Relaxed point defects in C5Ti4W (P63/mmc)

Each is one defect in a periodic cell, named by the atoms that it adds and removes. Nearby atoms may have rearranged, and its site needn't be the most stable one. Unless it was free, the lattice is the bulk crystal's, which may come from another functional.

Cu in place of one Ti atom (C70CuTi55W14), relaxed in r2SCAN:
140
Lattice="-7.6099 -2.6361 0 6.0879 -5.2723 0 0 0 25.225" pbc="T T T"
C -3.046 -5.269 -0.002
C -4.562 -2.636 -0.002
C -1.524 -2.64 -0.002
C 0 0 0.007
Ti -1.524 -6.154 1.272
Ti 1.524 -6.149 1.265
Ti -6.09 -3.512 1.272
Ti -3.044 -3.515 1.274
Ti 0.001 -3.518 1.265
Ti 3.041 -3.514 1.265
Ti -1.518 -0.879 1.272
C 0.043 -7.004 2.481
C -4.578 -4.379 2.523
C -1.528 -4.411 2.523
C 1.522 -4.394 2.515
C 4.522 -4.369 2.481
C -3.026 -1.754 2.523
C 0 -1.808 2.481
Cu 0 0 3.499
Ti -3.028 -5.296 3.783
Ti -0.008 -5.301 3.777
Ti 3.073 -5.265 3.777
Ti -4.594 -2.638 3.783
Ti -1.509 -2.611 3.783
Ti 1.501 -2.614 3.777
C 1.515 -6.154 5.034
C -3.044 -3.515 5.041
C 0.001 -3.507 5.034
C 3.051 -3.52 5.034
C -1.521 -6.16 5.054
C -6.096 -3.511 5.054
C -1.515 -0.874 5.054
W -0.004 -7.028 6.303
W -4.552 -4.405 6.32
W -1.519 -4.376 6.32
W 1.522 -4.394 6.307
W 4.567 -4.397 6.303
W -3.061 -1.763 6.32
W 0.003 -1.755 6.303
C 1.513 -6.153 7.589
C -1.521 -6.144 7.582
C -6.082 -3.519 7.582
C -3.044 -3.515 7.596
C 0.003 -3.506 7.589
C 3.05 -3.521 7.589
C -1.528 -0.882 7.582
Ti -3.043 -5.272 8.844
Ti 0.001 -5.272 8.842
Ti 3.043 -5.271 8.842
Ti -4.566 -2.637 8.844
Ti -1.523 -2.635 8.844
Ti 1.522 -2.637 8.842
Ti 0 0 8.834
C -0.001 -7.03 10.098
C -4.566 -4.393 10.1
C -1.522 -4.394 10.1
C 1.522 -4.394 10.099
C 4.566 -4.394 10.098
C -3.044 -1.757 10.1
C 0 -1.757 10.098
Ti -1.522 -6.151 11.354
Ti 1.522 -6.151 11.355
Ti -6.088 -3.515 11.354
Ti -3.044 -3.515 11.356
Ti 0 -3.515 11.355
Ti 3.044 -3.515 11.355
Ti -1.522 -0.879 11.354
C -3.044 -5.272 12.613
C 0 -5.272 12.613
C 3.044 -5.272 12.613
C -4.566 -2.636 12.613
C -1.522 -2.636 12.613
C 1.522 -2.636 12.613
C 0 0 12.613
Ti 0 -7.03 13.864
Ti -4.566 -4.393 13.864
Ti -1.522 -4.394 13.864
Ti 1.522 -4.394 13.864
Ti 4.566 -4.393 13.864
Ti -3.044 -1.757 13.864
Ti 0 -1.757 13.864
C -1.522 -6.151 15.127
C 1.522 -6.151 15.128
C -6.088 -3.515 15.127
C -3.044 -3.515 15.128
C 0 -3.515 15.128
C 3.044 -3.515 15.128
C -1.522 -0.879 15.127
Ti -3.044 -5.272 16.381
Ti 0 -5.272 16.381
Ti 3.044 -5.272 16.381
Ti -4.566 -2.636 16.381
Ti -1.522 -2.636 16.381
Ti 1.522 -2.636 16.381
Ti 0 0 16.38
C 0 -7.03 17.64
C -4.566 -4.394 17.64
C -1.522 -4.394 17.64
C 1.522 -4.394 17.64
C 4.566 -4.394 17.64
C -3.044 -1.757 17.64
C 0 -1.757 17.64
W -1.522 -6.151 18.919
W 1.522 -6.151 18.919
W -6.088 -3.515 18.919
W -3.044 -3.515 18.919
W 0 -3.515 18.919
W 3.044 -3.515 18.919
W -1.522 -0.879 18.919
C 0 -7.03 20.198
C -4.566 -4.394 20.198
C -1.522 -4.394 20.198
C 1.522 -4.394 20.198
C 4.566 -4.394 20.198
C -3.044 -1.757 20.198
C 0 -1.757 20.198
Ti -3.044 -5.271 21.458
Ti 0 -5.272 21.458
Ti 3.044 -5.272 21.458
Ti -4.565 -2.636 21.458
Ti -1.523 -2.637 21.458
Ti 1.522 -2.636 21.458
Ti 0 0 21.457
C -1.523 -6.152 22.713
C 1.521 -6.151 22.709
C -6.088 -3.514 22.713
C -3.044 -3.515 22.708
C 0 -3.514 22.709
C 3.044 -3.516 22.709
C -1.521 -0.879 22.713
Ti 0.001 -7.031 23.976
Ti -4.566 -4.392 23.98
Ti -1.524 -4.394 23.98
Ti 1.522 -4.394 23.974
Ti 4.567 -4.392 23.976
Ti -3.042 -1.758 23.98
Ti -0.002 -1.758 23.976
C 0 -5.271 25.22
C 3.043 -5.272 25.22
C 1.523 -2.637 25.22

Cu in place of one W atom (C70CuTi56W13), relaxed in r2SCAN:
140
Lattice="-7.6099 -2.6361 0 6.0879 -5.2723 0 0 0 25.225" pbc="T T T"
C -1.523 -7.904 0.005
C -3.046 -5.269 0
C -0.002 -5.271 0.007
C 3.042 -5.271 0
C -4.57 -2.631 0.005
C -1.523 -2.634 0
C 1.518 -2.634 -0.001
Ti 3.041 -3.509 1.245
Ti 1.517 -6.151 1.263
Ti -1.521 -6.147 1.259
Ti -6.093 -3.508 1.263
Ti -3.05 -3.51 1.257
Ti -0.005 -3.515 1.252
Ti -1.522 -0.873 1.255
C -0.003 -7.025 2.537
C -4.577 -4.389 2.508
C -1.529 -4.388 2.518
C 1.526 -4.397 2.518
C 4.567 -4.391 2.514
C 0.003 -1.762 2.519
C -3.039 -1.748 2.518
Ti -3.063 -5.255 3.743
Ti 3.057 -5.263 3.736
Ti 1.514 -2.653 3.733
Ti -1.519 -2.631 3.745
Ti -1.52 -7.878 3.801
Ti -0.025 -5.285 3.802
Ti -4.578 -2.627 3.802
C -1.563 -6.125 5.018
C 1.57 -6.141 5.046
C -6.073 -3.557 5.045
C -3.05 -3.511 5.028
C 0.006 -3.532 5.028
C 3.046 -3.519 4.997
C -1.499 -0.872 5.026
Cu 0.314 -7.208 6.307
W -4.554 -4.448 6.307
W -1.534 -4.396 6.307
W 1.553 -4.375 6.307
W 4.564 -4.382 6.307
W 0.006 -1.792 6.307
W -2.988 -1.746 6.307
C -1.563 -6.125 7.595
C 1.571 -6.141 7.569
C -6.072 -3.557 7.57
C -3.05 -3.511 7.586
C 0.006 -3.532 7.586
C 3.046 -3.519 7.617
C -1.498 -0.871 7.588
Ti -1.52 -7.878 8.812
Ti -0.024 -5.285 8.812
Ti -4.577 -2.626 8.812
Ti -3.063 -5.255 8.871
Ti 3.057 -5.262 8.878
Ti 1.515 -2.653 8.881
Ti -1.518 -2.631 8.869
C -0.002 -7.025 10.076
C -4.576 -4.389 10.106
C -1.528 -4.388 10.096
C 1.526 -4.397 10.096
C 4.568 -4.391 10.1
C 0.003 -1.761 10.095
C -3.039 -1.748 10.095
Ti 1.518 -6.151 11.35
Ti -1.52 -6.147 11.355
Ti -6.092 -3.507 11.351
Ti -3.049 -3.51 11.357
Ti -0.004 -3.514 11.362
Ti 3.042 -3.509 11.369
Ti -1.521 -0.873 11.359
C -1.522 -7.904 12.609
C -3.045 -5.268 12.613
C -0.001 -5.27 12.607
C 3.043 -5.27 12.614
C -4.569 -2.631 12.608
C -1.522 -2.633 12.613
C 1.519 -2.634 12.615
Ti 0 -7.028 13.863
Ti -4.567 -4.39 13.864
Ti -1.524 -4.391 13.863
Ti 1.522 -4.391 13.862
Ti 4.566 -4.391 13.864
Ti -3.045 -1.754 13.861
Ti 0 -1.756 13.862
C -1.523 -6.148 15.126
C 1.52 -6.148 15.127
C -6.089 -3.511 15.126
C -3.045 -3.512 15.127
C -0.001 -3.512 15.128
C 3.043 -3.512 15.128
C -1.523 -0.875 15.128
Ti -1.523 -7.906 16.378
Ti -3.045 -5.27 16.379
Ti 0 -5.269 16.378
Ti 3.044 -5.27 16.378
Ti -4.566 -2.633 16.378
Ti -1.522 -2.633 16.378
Ti 1.521 -2.634 16.379
C -0.002 -7.027 17.64
C -4.568 -4.39 17.64
C -1.524 -4.39 17.64
C 1.52 -4.39 17.64
C 4.564 -4.39 17.64
C -3.046 -1.754 17.64
C -0.002 -1.754 17.64
W -1.524 -6.147 18.919
W 1.519 -6.148 18.919
W -6.09 -3.511 18.919
W -3.046 -3.511 18.919
W -0.002 -3.512 18.919
W 3.042 -3.511 18.919
W -1.524 -0.875 18.919
C -0.002 -7.027 20.198
C -4.568 -4.39 20.199
C -1.524 -4.391 20.198
C 1.52 -4.39 20.199
C 4.564 -4.39 20.199
C -3.046 -1.754 20.199
C -0.002 -1.754 20.199
Ti -3.046 -5.27 21.46
Ti -0.001 -5.27 21.461
Ti 3.043 -5.27 21.461
Ti 6.086 -5.27 21.461
Ti -4.567 -2.633 21.46
Ti -1.523 -2.634 21.461
Ti 1.521 -2.635 21.46
C -1.524 -6.149 22.712
C 1.52 -6.148 22.712
C -6.089 -3.512 22.712
C -3.046 -3.512 22.712
C -0.002 -3.512 22.711
C 3.042 -3.512 22.711
C -1.524 -0.876 22.711
Ti -0.001 -7.028 23.976
Ti -4.568 -4.39 23.975
Ti -1.525 -4.391 23.976
Ti 1.521 -4.392 23.976
Ti 4.565 -4.391 23.975
Ti -3.046 -1.754 23.978
Ti -0.001 -1.756 23.977

Cu in place of one C atom (C69CuTi56W14), relaxed in r2SCAN:
140
Lattice="-7.6099 -2.6361 0 6.0879 -5.2723 0 0 0 25.225" pbc="T T T"
Ti -1.661 -6.074 1.122
Ti 1.658 -6.069 1.122
Ti -6.085 -3.674 1.122
Ti -0.023 -3.559 1.248
Ti -3.071 -3.473 1.248
Ti 3.044 -3.515 1.241
Ti -1.472 -0.876 1.248
Cu 0 -7.03 2.493
C -4.575 -4.391 2.516
C -1.514 -4.396 2.52
C 1.525 -4.403 2.516
C 4.573 -4.387 2.516
C -3.05 -1.763 2.52
C -0.002 -1.749 2.52
Ti -3.018 -5.321 3.749
Ti 2.989 -5.271 3.749
Ti -1.522 -2.636 3.749
Ti 1.551 -2.589 3.749
Ti 0.001 -5.115 3.9
Ti -4.431 -2.716 3.9
Ti -0.136 -0.077 3.9
C -1.521 -6.151 5.044
C 1.521 -6.152 5.044
C -6.088 -3.514 5.044
C 3.044 -3.515 5.041
C -3.026 -3.527 5.063
C 0.001 -3.493 5.063
C -1.541 -0.888 5.063
W 0 -7.03 6.326
W -4.572 -4.401 6.338
W -1.523 -4.398 6.343
W 1.532 -4.395 6.338
W 4.562 -4.385 6.338
W -3.047 -1.754 6.343
W 0.004 -1.756 6.343
C -1.525 -6.151 7.612
C 1.524 -6.149 7.612
C -6.087 -3.517 7.612
C -3.048 -3.515 7.613
C 0.002 -3.519 7.613
C 3.044 -3.515 7.613
C -1.52 -0.875 7.613
Ti -1.522 -7.907 8.872
Ti -3.044 -5.271 8.873
Ti 0.001 -5.273 8.872
Ti 3.045 -5.273 8.873
Ti -4.567 -2.636 8.872
Ti -1.522 -2.636 8.87
Ti 1.52 -2.637 8.873
C 0 -7.03 10.116
C -4.566 -4.393 10.116
C -1.522 -4.394 10.116
C 1.522 -4.394 10.116
C 4.566 -4.393 10.116
C -3.044 -1.758 10.116
C 0 -1.757 10.116
Ti -1.522 -6.151 11.377
Ti 1.522 -6.151 11.377
Ti -6.088 -3.515 11.377
Ti -3.044 -3.515 11.377
Ti 0 -3.515 11.377
Ti 3.044 -3.515 11.377
Ti -1.522 -0.879 11.377
C -3.044 -5.272 12.622
C 0 -5.272 12.622
C 3.044 -5.272 12.622
C -4.566 -2.636 12.622
C -1.522 -2.636 12.622
C 1.522 -2.636 12.622
C 0 0 12.622
Ti 0 -7.03 13.874
Ti -4.566 -4.394 13.874
Ti -1.522 -4.394 13.874
Ti 1.522 -4.394 13.874
Ti 4.566 -4.394 13.874
Ti -3.044 -1.757 13.874
Ti 0 -1.757 13.874
C -1.522 -6.151 15.127
C 1.522 -6.151 15.127
C -6.088 -3.515 15.127
C -3.044 -3.515 15.128
C 0 -3.515 15.128
C 3.044 -3.515 15.127
C -1.522 -0.879 15.128
Ti -3.044 -5.272 16.377
Ti 0 -5.272 16.378
Ti 3.044 -5.272 16.377
Ti -4.566 -2.636 16.378
Ti -1.522 -2.636 16.378
Ti 1.522 -2.636 16.377
Ti 0 0 16.378
C 0 -7.03 17.63
C -4.566 -4.394 17.629
C -1.522 -4.393 17.63
C 1.522 -4.394 17.629
C 4.566 -4.393 17.629
C -3.044 -1.757 17.63
C 0 -1.758 17.63
W -1.522 -6.151 18.904
W 1.522 -6.151 18.904
W -6.088 -3.515 18.904
W -3.044 -3.515 18.905
W 0.001 -3.515 18.905
W 3.044 -3.515 18.9
W -1.522 -0.878 18.905
C 0 -7.03 20.18
C -4.567 -4.394 20.179
C -1.522 -4.394 20.18
C 1.523 -4.394 20.179
C 4.566 -4.393 20.179
C -3.044 -1.757 20.18
C 0 -1.757 20.18
Ti -3.041 -5.272 21.435
Ti -0.001 -5.276 21.446
Ti 3.042 -5.275 21.435
Ti -7.606 -2.635 21.446
Ti -4.569 -2.633 21.446
Ti -1.522 -2.636 21.434
Ti 1.521 -2.634 21.435
C -1.523 -6.152 22.68
C 1.521 -6.15 22.68
C -6.086 -3.515 22.68
C -3.046 -3.514 22.688
C 0 -3.517 22.688
C 3.044 -3.515 22.685
C -1.52 -0.877 22.688
Ti -4.57 -4.391 23.919
Ti -1.524 -4.374 23.939
Ti 1.522 -4.398 23.919
Ti 4.57 -4.391 23.919
Ti -3.026 -1.766 23.939
Ti -0.016 -1.769 23.939
Ti 0 -7.03 23.968
C -3.056 -5.268 25.191
C 0 -5.274 25.211
C 3.054 -5.264 25.191
C -7.608 -2.635 25.211
C -4.568 -2.635 25.211
C -1.522 -2.636 25.203
C 1.524 -2.649 25.191
